Relaxed structures: Pt3Tl on amorphous HfO2

The learned potential PET-MAD made the oxide and the electrode by melting and quenching. DFT then relaxed the atoms toward forces of 0.1 eV/Å.

A periodic stack of oxide and electrode (Hf42O84Pt50Tl16), relaxed in r2SCAN:
192
Lattice="10.5 0 0 0 10.5 0 0 0 27.4432" pbc="T T T"
O 8.839 3.017 0.065
Hf 5.383 0.069 0.274
O 1.182 2.081 0.699
O 6.95 9.128 0.748
Hf 6.895 6.982 0.867
O 0.099 7.651 0.993
O 3.37 4.17 1.446
O 0.6 4.581 1.412
O 5.539 5.59 1.362
O 8.999 0.679 1.493
O 3.12 6.752 1.513
O 1.813 9.75 1.63
O 4.566 9.397 1.703
Hf 10.319 9.552 1.822
O 5.985 1.039 2.051
O 8.488 6.322 2.12
Hf 1.906 3.104 2.316
Hf 10.452 6.154 2.4
Hf 3.045 8.542 2.625
O 6.488 7.585 2.815
Hf 4.27 5.32 2.893
Hf 6.782 9.571 2.858
O 8.816 8.774 3.003
O 2.913 1.59 3.28
Hf 9.08 1.78 3.258
O 1.162 7.486 3.433
O 0.021 0.173 3.55
Hf 4.903 1.614 3.634
O 0.305 2.915 3.55
O 5.23 3.672 3.647
O 2.538 4.539 3.891
O 7.987 3.282 4.032
O 4.112 7.086 3.951
O 7.827 0.492 4.098
Hf 8.066 7.033 4.139
O 9.65 5.553 4.236
O 5.225 10.183 4.207
O 2.455 9.47 4.474
Hf 1.458 0.848 4.885
O 6.517 5.966 5.045
O 7.252 8.774 5.014
O 9.882 1.657 5.418
Hf 6.436 3.837 5.398
Hf 9.666 3.806 5.398
O 9.691 7.932 5.373
Hf 1.249 8.03 5.372
Hf 9.131 9.934 5.378
O 5.754 1.861 5.535
O 2.496 2.28 5.842
Hf 4.674 6.847 5.827
Hf 2.575 4.254 5.851
O 2.619 6.675 6.125
O 0.637 9.905 6.128
Hf 6.096 10.161 6.065
O 4.571 4.76 6.264
O 8.063 4.008 6.539
O 0.722 4.399 6.456
O 5.085 8.563 6.693
O 7.945 10.353 6.923
Tl 0.435 6.464 8.644
Tl 0.994 0.871 8.729
Tl 5.179 0.857 8.885
Pt 8.058 0.493 9.007
Tl 8.644 3.253 9.183
Tl 7.88 7.465 9.486
Tl 4.225 4.598 10.087
Pt 10.004 9.192 10.124
Tl 3.898 8.553 10.352
Pt 9.447 5.171 10.915
Pt 9.747 1.327 11.007
Pt 1.563 4.836 10.985
Pt 6.405 9.561 10.98
Pt 1.858 2.228 11.146
Pt 6.809 4.402 11.142
Pt 1.415 7.488 11.082
Pt 7.075 1.68 11.159
Pt 4.484 2.048 11.206
Pt 1.784 10.097 11.26
Pt 5.903 6.859 11.378
Tl 8.576 8.714 12.524
Tl 3.465 6.056 12.947
Pt 8.494 3.428 13.049
Pt 8.024 6.119 13.029
Pt 3.221 0.776 13.244
Pt 0.59 3.509 13.212
Pt 0.418 6.126 13.177
Pt 5.815 0.56 13.296
Pt 8.444 0.785 13.304
Pt 0.583 0.892 13.301
Pt 3.231 3.434 13.287
Pt 3.381 8.66 13.292
Pt 0.617 8.755 13.322
Pt 5.863 3.254 13.351
Pt 6.061 8.337 13.603
Pt 9.693 7.414 15.235
Pt 9.864 2.192 15.342
Pt 9.881 4.795 15.265
Pt 4.364 4.789 15.352
Tl 7.082 4.901 15.39
Pt 1.81 7.403 15.404
Pt 9.836 10.045 15.356
Pt 1.906 10.141 15.427
Pt 4.564 2.16 15.506
Pt 4.54 10.04 15.527
Pt 7.195 10.003 15.454
Pt 7.193 2.158 15.552
Pt 1.929 2.307 15.559
Pt 4.404 7.44 15.578
Pt 1.884 4.88 16.019
Pt 7.063 7.526 16.159
Pt 8.861 3.428 17.422
Pt 8.786 0.813 17.468
Pt 9.096 6.048 17.474
Pt 2.786 8.815 17.519
Pt 3.123 0.998 17.577
Pt 5.312 5.893 17.572
Pt 9.096 8.731 17.562
Tl 5.978 0.606 17.826
Tl 3.767 3.7 17.947
Tl 1.032 6.881 18.192
Tl 0.752 2.498 18.329
Pt 0.622 10.232 18.432
Pt 7.272 7.337 18.851
Tl 7.079 4.455 19.171
Tl 4.604 8.013 19.253
O 5.902 1.738 20.225
O 8.436 10.279 20.719
O 0.237 5.25 20.958
O 7.716 6.886 21.02
Hf 10.31 0.045 21.099
Hf 4.342 2.559 21.093
O 3.103 4.277 21.149
O 5.643 9.174 21.162
Hf 1.18 3.544 21.297
O 5.003 6.61 21.28
Hf 6.704 0.317 21.379
O 2.54 1.802 21.553
O 10.297 2.038 21.556
O 1.646 9.798 21.844
Hf 9.327 6.173 21.976
O 10.029 8.287 22.119
O 5.452 3.91 22.169
Hf 6.345 7.702 22.316
O 4.804 1.005 22.542
Hf 4.085 5.493 22.56
O 8.7 4.265 22.676
O 7.453 1.58 22.84
Hf 2.975 0.39 22.993
O 2.327 6.317 22.994
Hf 1.412 8.108 22.951
O 9.894 0.282 23.322
O 1.053 3.506 23.297
Hf 6.998 3.466 23.304
O 7.085 9.547 23.291
O 8.055 7.08 23.616
O 3.221 8.986 23.658
Hf 9.891 2.291 23.751
O 10.49 6.279 23.756
O 5.071 6.999 23.852
Hf 9.068 8.953 24.075
O 3.501 4.276 24.19
Hf 1.525 5.105 24.605
O 0.642 8.783 24.605
Hf 6.696 0.62 24.675
O 5.65 2.449 24.744
O 2.632 1.233 24.803
O 7.142 4.735 24.834
O 8.166 2.325 25.006
O 10.023 4.084 25.121
Hf 8.884 5.916 25.224
Hf 4.163 8.156 25.334
O 8.307 10.23 25.477
Hf 3.841 2.834 25.575
O 5.311 9.876 25.666
O 0.16 1.709 25.817
O 2.698 6.654 25.831
O 9.236 7.811 25.839
O 2.206 3.948 26.313
O 0.337 5.86 26.377
O 2.537 9.161 26.44
Hf 7.053 3.605 26.492
Hf 0.753 7.894 26.523
O 5.047 4.02 26.745
Hf 1.841 0.549 26.754
O 5.176 7.149 26.825
Hf 8.972 1 26.906
O 6.817 1.356 26.865
Hf 0.238 3.684 27.034
O 7.815 5.544 27.024
O 3.754 1.28 27.163
O 0.015 9.978 27.176
Hf 3.859 5.649 27.392

A periodic stack of oxide and electrode (Hf42O84Pt50Tl16), relaxed in r2SCAN:
192
Lattice="10.5 0 0 0 10.5 0 0 0 26.7344" pbc="T T T"
O 0.571 0.247 0.035
O 4.479 0.479 0.219
O 6.594 8.246 0.152
O 9.207 7.327 0.262
Hf 7.436 10.046 0.438
O 6.936 1.461 0.892
O 0.912 5.146 0.871
Hf 2.372 6.82 0.921
O 3.671 8.415 0.955
O 4.351 2.709 1.456
O 9.061 9.773 1.609
O 2.32 0.374 1.714
O 4.038 5.952 1.848
O 6.876 6.363 1.753
Hf 5.365 7.72 1.821
O 9.339 2.524 1.853
Hf 0.221 0.736 1.972
O 1.167 7.867 2.054
O 6.171 9.622 2.207
Hf 4.244 0.751 2.288
Hf 9.707 7.689 2.263
O 6.388 3.943 2.419
Hf 0.05 4.133 2.433
O 9.173 5.667 2.551
Hf 7.506 2.343 2.878
O 1.022 2.353 2.913
Hf 4.219 4.126 2.888
O 2.229 4.649 3.347
Hf 7.176 5.513 3.613
O 5.921 1.152 3.678
O 8.343 8.118 3.717
O 3.677 9.876 3.741
O 0.313 10.175 3.704
O 5.716 7.408 3.848
O 3.589 2.226 3.899
O 8.486 0.879 4.096
Hf 7.17 9.836 4.134
O 0.292 7.326 4.21
O 8.088 3.697 4.279
O 0.126 4.36 4.457
O 5.305 4.669 4.519
Hf 1.867 9.155 4.611
Hf 1.681 2.734 4.787
O 2.862 7.306 4.819
Hf 1.556 5.747 5.086
Hf 4.212 0.717 5.389
O 1.953 0.824 5.392
O 8.142 6.031 5.351
Hf 4.666 7.938 5.527
O 5.757 9.731 5.542
Hf 9.968 0.366 5.604
Hf 9.375 7.638 5.56
O 10.255 2.36 5.833
O 8.442 9.483 5.817
O 2.47 4.201 5.975
Hf 9.12 4.227 6.045
O 0.461 9.084 6.088
O 3.335 9.44 6.215
O 4.833 2.235 6.439
O 10.476 5.918 6.416
Hf 5.297 4.194 6.515
O 5.2 6.301 6.485
O 7.227 4.029 6.893
Pt 4.48 7.118 8.207
Pt 2.683 9.185 8.246
Pt 9.632 2.532 8.614
Pt 9.723 10.252 8.575
Tl 6.901 10.052 8.659
Tl 1.28 4.049 8.84
Pt 8.029 4.852 8.768
Tl 9.855 7.121 8.806
Pt 3.959 4.619 8.872
Pt 1.458 1.079 9.24
Tl 5.596 2.495 9.294
Pt 2.073 6.654 9.535
Pt 6.77 7.347 9.483
Pt 3.948 0.27 9.934
Pt 1.073 9.059 10.233
Pt 4.342 8.169 10.495
Pt 3.034 2.886 10.713
Pt 8.724 8.821 10.866
Pt 9.618 0.912 11.005
Pt 8.878 3.54 10.96
Pt 8.443 6.108 11.093
Pt 7.056 1.511 11.371
Pt 3.901 5.543 11.37
Pt 6.135 9.596 11.76
Tl 0.591 6.13 11.872
Tl 1.936 0.497 12.172
Tl 6.27 4.155 12.196
Pt 6.092 6.979 12.237
Pt 4.58 1.228 12.308
Pt 2.525 7.952 12.311
Pt 0.172 9.063 12.812
Tl 0.955 3.278 12.976
Pt 8.898 2.207 13.249
Pt 3.676 3.597 13.242
Pt 8.286 10.132 13.243
Pt 8.581 7.47 13.443
Pt 9.163 4.87 13.525
Pt 4 6.458 13.915
Tl 4.506 9.525 14.139
Pt 6.643 6.197 14.748
Pt 7.108 3.53 14.794
Pt 1.929 8.395 14.842
Pt 5.04 1.778 14.852
Pt 2.419 2.382 15.305
Pt 7.569 0.967 15.383
Pt 10.303 1.518 15.405
Pt 10.48 6.73 15.407
Pt 7.09 8.826 15.369
Pt 9.856 9.318 15.379
Pt 4.528 4.364 15.569
Pt 0.417 4.098 15.73
Pt 2.439 5.977 16.098
Pt 4.717 7.575 16.23
Pt 8.597 5.204 16.306
Tl 1.631 10.357 16.694
Pt 6.283 2.564 17.246
Pt 6.138 5.511 17.311
Tl 5.6 10.143 17.327
Pt 3.806 1.751 17.532
Tl 8.947 2.597 17.581
Tl 8.679 8.179 17.685
Pt 1.223 2.372 17.814
Tl 0.493 5.506 18.309
Tl 3.808 4.445 18.376
Tl 2.926 7.905 18.455
Pt 8.235 5.647 18.838
O 1.586 1.971 20.001
O 6.772 9.739 19.956
O 8.755 2.186 20.101
Hf 3.508 1.372 20.236
O 5.474 2.01 20.498
O 4.523 7.398 20.618
O 3.779 10.039 20.687
Hf 7.232 0.999 20.786
O 0.417 10.127 20.849
O 4.939 4.615 20.942
O 7.545 5.967 20.893
Hf 8.401 4.114 21.022
O 2.091 5.343 21.001
Hf 0.004 1.571 21.182
Hf 5.413 9.056 21.205
O 10.326 3.827 21.298
O 9.858 7.006 21.585
Hf 3.769 5.999 21.748
O 8.767 0.602 22.147
O 3.52 2.008 22.235
O 7.288 2.877 22.201
Hf 5.233 3.228 22.224
Hf 0.572 5.474 22.226
Hf 0.221 8.762 22.18
O 6.188 0.182 22.389
O 1.844 7.472 22.459
Hf 7.992 6.876 22.644
O 6.234 8.007 22.837
O 0.793 1.687 23.033
O 8.778 4.968 23.01
O 3.687 4.28 23.203
O 8.935 8.628 23.228
O 6.121 4.77 23.576
O 1.262 4.381 23.744
O 4.101 6.758 23.719
Hf 7.559 0.541 23.87
Hf 2.448 2.648 23.884
O 0.7 9.372 24.095
Hf 7.72 3.72 24.397
O 0.235 6.619 24.41
Hf 2.305 7.588 24.444
O 6.301 2.092 24.519
O 8.884 2.052 24.475
O 7.785 7.108 24.804
Hf 5.615 8.191 24.835
Hf 0.146 1.003 24.95
Hf 4.559 5.017 24.933
O 2.334 0.899 24.999
O 3.726 8.947 25.003
Hf 9.699 8.226 25.196
O 6.431 9.998 25.18
O 3.834 3.172 25.459
O 8.896 10.165 25.468
O 0.747 2.852 25.617
Hf 0.475 4.803 25.619
O 2.596 5.895 25.708
O 8.925 4.741 25.797
O 5.426 6.494 25.981
O 6.393 4.171 26.088
O 1.454 8.218 26.227
Hf 5.375 2.259 26.432
Hf 2.607 10.074 26.523
Hf 7.45 6.098 26.58

A periodic stack of oxide and electrode (Hf42O84Pt50Tl16), relaxed in r2SCAN:
192
Lattice="10.5 0 0 0 10.5 0 0 0 27.0497" pbc="T T T"
O 1.255 0.737 0.135
Hf 2.931 10.1 0.236
Hf 1.136 4.32 0.316
O 7.998 3.044 0.645
Hf 6.142 9.653 0.885
O 10.066 5.82 1.047
O 2.115 5.971 1.168
O 10.458 3.046 1.326
O 7.363 5.563 1.27
O 4.333 0.435 1.416
Hf 10.309 0.843 1.516
O 5.152 2.984 1.48
O 2.784 3.583 1.526
O 4.625 6.167 1.491
O 7.538 8.046 1.531
O 10.141 9.223 1.576
Hf 6.809 1.913 1.805
Hf 0.845 7.606 1.813
O 2.522 8.927 1.906
O 7.696 0.048 2.021
Hf 8.891 4.355 1.998
O 1.634 0.974 2.522
O 5.33 8.667 2.535
Hf 6.296 6.72 2.654
Hf 3.734 1.95 2.852
Hf 3.336 5.288 2.939
O 8.333 2.522 3.124
Hf 8.597 9.128 3.193
O 2.264 7.072 3.381
O 5.668 1.454 3.511
O 9.925 0.263 3.623
O 7.25 5.019 3.642
O 9.973 4.819 3.669
O 10.119 7.57 3.665
Hf 3.699 8.672 3.7
O 4.396 3.795 3.931
O 3.609 0.182 4.117
O 4.715 6.558 4.061
O 7.558 7.615 4.066
Hf 1.369 0.582 4.441
O 2.345 2.396 4.46
O 2.037 4.994 4.676
O 7.6 10.319 4.717
Hf 8.751 6.129 4.788
Hf 8.594 1.593 4.862
O 1.697 9.111 4.918
Hf 1.427 7.085 5.233
Hf 5.543 0.431 5.28
O 0.014 1.915 5.437
Hf 6.553 4.117 5.356
O 5.025 8.878 5.378
Hf 0.275 3.973 5.464
O 8.672 3.928 5.637
O 6.852 2.132 5.752
Hf 3.369 3.519 5.861
O 7.086 6.012 6.072
O 10.362 6.06 6.052
O 4.315 1.798 6.212
O 4.894 4.802 6.326
Hf 5.068 6.996 6.302
O 3.072 7.052 6.272
O 1.668 3.743 6.908
Tl 9.21 10.381 7.889
Pt 6.453 9.819 8.183
Tl 4.813 1.472 8.571
Pt 0.711 3.012 8.595
Tl 7.843 5.832 8.598
Pt 5.52 7.456 8.904
Pt 8.55 3.347 9.018
Tl 1.811 7.484 8.992
Pt 3.823 9.521 9.206
Pt 3.156 3.213 9.641
Pt 1.976 0.799 9.73
Pt 3.76 5.676 9.7
Pt 8.06 8.252 9.743
Pt 5.929 3.672 9.801
Pt 7.273 1.28 9.956
Pt 0.06 9.312 10.093
Pt 10.009 1.506 10.358
Pt 10.364 4.115 10.803
Pt 5.966 9.587 10.884
Pt 6.056 6.024 11.187
Pt 3.963 7.774 11.34
Tl 9.841 6.749 11.373
Pt 1.967 5.562 11.753
Pt 8.653 10.222 11.793
Pt 3.255 10.436 11.831
Pt 1.905 2.665 11.961
Tl 7.846 3.531 11.959
Pt 4.348 4.095 12.008
Pt 1.511 8.265 12.335
Pt 7.452 7.891 12.411
Pt 0.703 0.313 12.55
Pt 6.406 1.09 12.524
Pt 0.002 4.062 13.447
Pt 5.059 9.209 13.374
Pt 4.104 1.933 13.465
Pt 6.327 5.05 13.688
Pt 9.048 1.655 13.831
Tl 3.921 6.638 13.811
Pt 8.776 6.154 14.027
Pt 2.706 4.113 14.177
Pt 0.992 6.505 14.276
Pt 7.591 9.968 14.345
Tl 10.014 8.869 14.405
Pt 2.616 10.229 14.472
Pt 6.413 2.614 14.693
Pt 6.53 7.429 14.831
Tl 1.06 1.854 15.106
Pt 5.2 0.365 15.406
Pt 8.74 3.817 15.414
Pt 4.782 4.296 15.868
Pt 4.33 8.436 16.023
Pt 0.782 4.437 16.086
Pt 1.602 8.43 16.18
Pt 2.879 6.102 16.337
Tl 8.087 1.112 16.702
Pt 7.743 6.099 16.716
Pt 7.622 8.881 16.798
Pt 6.962 3.568 17.333
Tl 2.817 0.066 17.429
Pt 4.736 2.044 17.356
Tl 9.867 7.757 17.706
Tl 5.265 6.485 17.892
Tl 2.922 3.734 18.273
Tl 9.349 4.321 18.319
Pt 1.124 5.742 18.391
Tl 5.845 10.044 18.586
O 1.121 6.693 20.445
O 4.194 4.364 20.529
O 4.13 7.904 20.59
O 1.35 2.957 20.839
O 0.894 10.111 20.781
O 6.67 6.19 20.96
O 9.44 4.658 21.076
O 6.625 2.72 21.203
Hf 0.926 4.83 21.308
O 9.193 8.271 21.415
Hf 4.525 6.122 21.461
Hf 0.684 8.285 21.527
O 3.756 0.911 21.73
Hf 0.639 1.317 21.698
Hf 7.616 4.496 21.746
O 6.489 9.855 21.691
Hf 4.633 2.862 21.818
O 9.207 1.38 21.925
Hf 4.326 9.395 21.891
Hf 7.406 7.867 22.025
Hf 7.277 1.158 22.493
O 2.746 5.615 22.474
O 2.417 8.88 22.7
O 5.512 4.717 22.819
O 5.317 7.572 22.854
O 8.044 6.033 23.181
O 0.523 4.562 23.303
O 5.524 1.776 23.37
O 0.382 7.354 23.415
O 1.485 1.392 23.508
O 3.397 3.144 23.504
O 7.729 3.417 23.601
O 7.456 8.587 23.899
O 4.695 9.875 23.893
Hf 3.605 1.106 24.072
Hf 2.378 4.701 24.257
O 7.861 0.705 24.392
Hf 9.825 5.876 24.427
Hf 6.581 4.85 24.55
O 0.052 9.873 24.549
Hf 1.709 8.456 24.601
Hf 5.517 8.304 24.779
O 3.474 7.342 24.871
Hf 8.725 9.553 25.24
O 2.486 10.209 25.211
Hf 0.573 1.333 25.36
O 9.773 2.783 25.368
O 0.978 5.559 25.628
O 8.342 5.166 25.678
O 6.09 6.507 25.724
O 9.374 7.576 25.69
Hf 7.887 2.25 25.794
O 6.016 3.432 25.796
O 1.918 3.085 25.887
O 3.993 1.422 26.02
O 3.645 4.993 25.99
O 7.049 8.825 26.301
O 9.284 0.604 26.608
O 1.816 8.135 26.741
Hf 4.217 3.185 26.796
Hf 7.86 6.827 26.835
O 4.551 8.735 26.785
Hf 3.503 6.849 26.891
O 6.586 0.966 27.029

A periodic stack of oxide and electrode (Hf42O84Pt50Tl16), relaxed in r2SCAN:
192
Lattice="10.5 0 0 0 10.5 0 0 0 26.4074" pbc="T T T"
Hf 3.357 2.085 0.04
Hf 2.996 7.543 0.138
Hf 7.215 7.397 0.408
O 1.376 1.596 0.642
O 8.913 6.115 0.729
O 3.949 5.96 0.9
O 7.226 10.321 0.858
O 2.909 9.461 0.962
O 1.186 7.011 1.087
O 9.167 3.15 1.161
O 4.371 3.414 1.29
O 5.356 8.1 1.286
Hf 7.45 1.894 1.444
O 6.52 5.634 1.533
Hf 5.03 10.108 1.574
O 0.563 9.775 1.712
Hf 9.086 9.621 1.856
O 3.518 1.268 2.022
Hf 8.438 4.863 2.214
O 7.839 8.001 2.33
O 2.038 4.29 2.622
O 6.028 0.948 2.744
O 8.766 0.892 2.713
Hf 4.973 6.387 2.676
Hf 1.406 6.144 2.837
Hf 2.099 0.017 2.863
O 7.228 3.313 2.87
O 10.195 4.943 3.12
Hf 3.509 3.064 3.152
O 3.147 7.16 3.164
O 4.09 9.843 3.456
O 1.774 1.828 3.73
O 4.834 4.662 3.687
O 9.402 9.148 3.897
O 7.717 5.657 4.15
Hf 0.59 3.482 4.304
O 5.533 7.565 4.254
Hf 7.573 7.873 4.297
O 0.909 6.868 4.635
O 1.798 9.385 4.601
Hf 5.452 0.485 4.737
O 4.63 2.371 4.742
Hf 6.325 3.617 4.673
Hf 8.717 0.63 4.789
O 9.702 2.306 4.925
Hf 3.591 8.28 4.934
O 7.049 9.737 4.87
O 2.221 4.21 5.223
O 7.038 1.747 5.275
Hf 0.104 8.596 5.627
O 10.283 4.746 5.84
O 8.746 7.448 5.896
O 4.423 9.764 6.007
O 3.314 6.81 6.195
Hf 8.586 5.489 6.337
O 9.752 10.265 6.268
O 6.897 4.44 6.353
Hf 1.599 5.813 6.39
O 0.739 7.547 7.172
Tl 2.573 2.511 7.493
Pt 4.131 0.276 7.775
Tl 8.393 1.142 8.184
Tl 7.252 7.771 8.677
Tl 6.506 4.127 8.92
Pt 1.426 4.75 8.905
Pt 9.117 4.941 8.913
Tl 3.819 6.684 8.963
Pt 5.78 1.551 9.448
Pt 4.794 9.107 9.637
Pt 3.856 3.934 9.713
Tl 0.225 7.081 9.753
Pt 3.227 1.142 10.045
Tl 10.244 2.77 10.344
Pt 7.295 10.07 10.285
Pt 7.741 2.16 11.264
Pt 2.378 5.65 11.436
Pt 8.79 7.987 11.431
Tl 7.962 5.345 11.633
Pt 5.137 5.466 11.602
Pt 6.134 7.978 11.648
Pt 2.098 2.9 11.664
Pt 4.944 2.696 11.785
Pt 3.543 8.099 11.838
Tl 1.758 10.219 11.789
Pt 5.048 0.014 11.942
Pt 0.858 7.683 12.435
Pt 8.515 10.35 12.575
Pt 0.116 1.581 13.039
Tl 0.463 4.872 13.247
Pt 8.724 3.398 13.541
Pt 6.577 1.447 13.622
Pt 3.431 4.167 13.599
Pt 6.177 4.181 13.685
Pt 5.538 6.901 13.964
Pt 2.929 6.807 14.149
Tl 8.25 7.993 14.23
Pt 0.108 9.681 14.207
Tl 5.038 9.708 14.497
Tl 2.085 1.873 14.813
Pt 8.799 1.005 15.017
Pt 0.416 7.123 15.143
Pt 4.758 2.469 15.171
Pt 2.364 9.068 15.356
Pt 7.306 5.678 15.471
Pt 9.701 4.591 15.776
Pt 1.914 4.782 15.784
Pt 4.588 5.066 16.011
Pt 7.349 3.091 16.061
Pt 4.561 7.7 16.349
Pt 8.868 9.38 16.615
Pt 3.785 0.58 16.662
Pt 6.481 0.617 16.717
Pt 0.798 0.171 16.864
Pt 0.759 2.809 17.178
Pt 8.667 6.744 17.362
Pt 8.991 1.505 17.513
Pt 0.514 7.999 17.574
Pt 5 2.82 17.753
Pt 2.851 6.379 17.827
Tl 6.621 8.61 17.966
Pt 0.392 5.343 18.056
Tl 6.589 4.998 18.157
Tl 3.024 9.044 18.283
Pt 2.622 3.844 18.628
Pt 2.361 1.173 18.881
O 9.483 2.115 19.511
O 0.243 8.882 19.489
Hf 10.476 0.348 19.752
Hf 7.568 1.942 20.243
O 7.377 3.88 20.258
O 5.824 6.093 20.302
O 6.343 9.364 20.323
O 5.621 1.39 20.432
O 3.746 8.503 20.409
Hf 3.884 6.495 20.491
O 3.446 4.382 20.582
Hf 0.038 7.253 20.644
O 1.767 6.234 20.672
O 8.487 7.488 20.707
O 8.713 0.098 20.897
O 3.101 1.02 20.866
Hf 1.254 4.277 21.146
Hf 4.646 10.081 21.214
Hf 4.357 2.723 21.338
O 9.792 5.358 21.308
Hf 7.588 5.631 21.298
O 0.653 0.593 21.648
Hf 7.593 8.941 21.772
O 10.431 3.073 22.213
O 0.613 8.153 22.246
O 7.692 1.98 22.269
O 2.604 2.999 22.568
O 5.455 3.628 22.645
O 3.814 6.779 22.566
O 6.924 7.086 22.61
Hf 9.556 1.251 22.758
O 5.691 9.274 22.825
O 2.978 9.546 22.844
Hf 2.217 0.934 22.919
O 4.426 1.099 22.89
O 1.356 5.193 22.968
O 7.793 4.596 23.086
Hf 2.131 7.739 23.386
O 8.685 9.895 23.386
Hf 9.751 4.665 23.485
Hf 6.81 2.878 23.936
O 9.648 6.625 24.001
Hf 5.511 7.155 23.985
Hf 2.87 4.465 24.156
O 0.529 0.968 24.269
O 9.021 2.638 24.401
Hf 4.778 10.303 24.426
O 6.638 0.891 24.52
O 4.461 5.56 24.707
O 3.971 8.322 24.897
O 2.834 0.558 24.983
O 4.466 3.157 25.067
O 2.047 6.304 25.071
O 1.194 8.533 25.189
O 6.52 8.682 25.21
Hf 8.001 10.079 25.235
O 1.928 3.323 25.443
O 6.635 6.113 25.413
O 10.304 4.657 25.476
Hf 10.379 6.723 25.78
Hf 10.389 2.708 26.002
Hf 1.077 10.338 26.061
O 6.844 3.163 26.194
O 9.52 0.573 26.323
O 4.891 0.653 26.321
Hf 5.366 4.625 26.323
O 9 8.484 26.326
